Relaxed structures: Fm-3m Au(111) on Fd-3m La2Zr2O7(110)

11 cells of Au(111) on 1 of La2Zr2O7(110), with [2-31] along [1-10]; the film is strained by +4.3% and −2.1% in the plane and −1.5% along its normal. The learned potential PET-MAD placed the film on the substrate, for up to three pairs of terminations. DFT then relaxed up to 6 Å on each side of the interface, with the rest of the substrate held and the rest of the film rigid, and the same atoms of each slab alone.

The strained slab of Fm-3m Au(111) alone (Au55), relaxed in r2SCAN+rVV10:
55
Lattice="7.6252 0 0 0 10.7837 0 0 0 23.04" pbc="T T F"
Au 2.295 0.741 6.845
Au 5.068 1.723 6.844
Au 0.216 2.703 6.844
Au 2.987 3.683 6.843
Au 5.759 4.662 6.844
Au 0.906 5.642 6.845
Au 3.679 6.623 6.846
Au 6.452 7.603 6.846
Au 1.6 8.584 6.846
Au 4.373 9.564 6.845
Au 7.146 10.545 6.846
Au 3.989 0.428 9.2
Au 6.761 1.409 9.2
Au 1.909 2.389 9.2
Au 4.68 3.369 9.2
Au 7.453 4.349 9.2
Au 2.6 5.329 9.2
Au 5.373 6.309 9.2
Au 0.522 7.29 9.201
Au 3.295 8.271 9.2
Au 6.068 9.251 9.2
Au 1.216 10.233 9.2
Au 5.688 0.117 11.523
Au 0.835 1.097 11.523
Au 3.608 2.077 11.523
Au 6.381 3.058 11.523
Au 1.528 4.038 11.523
Au 4.301 5.018 11.523
Au 7.074 5.999 11.523
Au 2.222 6.979 11.523
Au 4.994 7.959 11.523
Au 0.142 8.94 11.523
Au 2.915 9.92 11.523
Au 2.509 0.795 13.853
Au 5.281 1.776 13.853
Au 0.429 2.756 13.853
Au 3.202 3.736 13.853
Au 5.974 4.717 13.853
Au 1.122 5.697 13.853
Au 3.895 6.677 13.853
Au 6.668 7.658 13.853
Au 1.815 8.638 13.853
Au 4.588 9.618 13.853
Au 7.361 10.599 13.853
Au 4.186 0.492 16.232
Au 6.959 1.473 16.232
Au 2.106 2.453 16.232
Au 4.879 3.433 16.232
Au 0.027 4.414 16.232
Au 2.8 5.394 16.232
Au 5.572 6.374 16.232
Au 0.72 7.355 16.232
Au 3.493 8.335 16.232
Au 6.265 9.315 16.232
Au 1.413 10.296 16.232
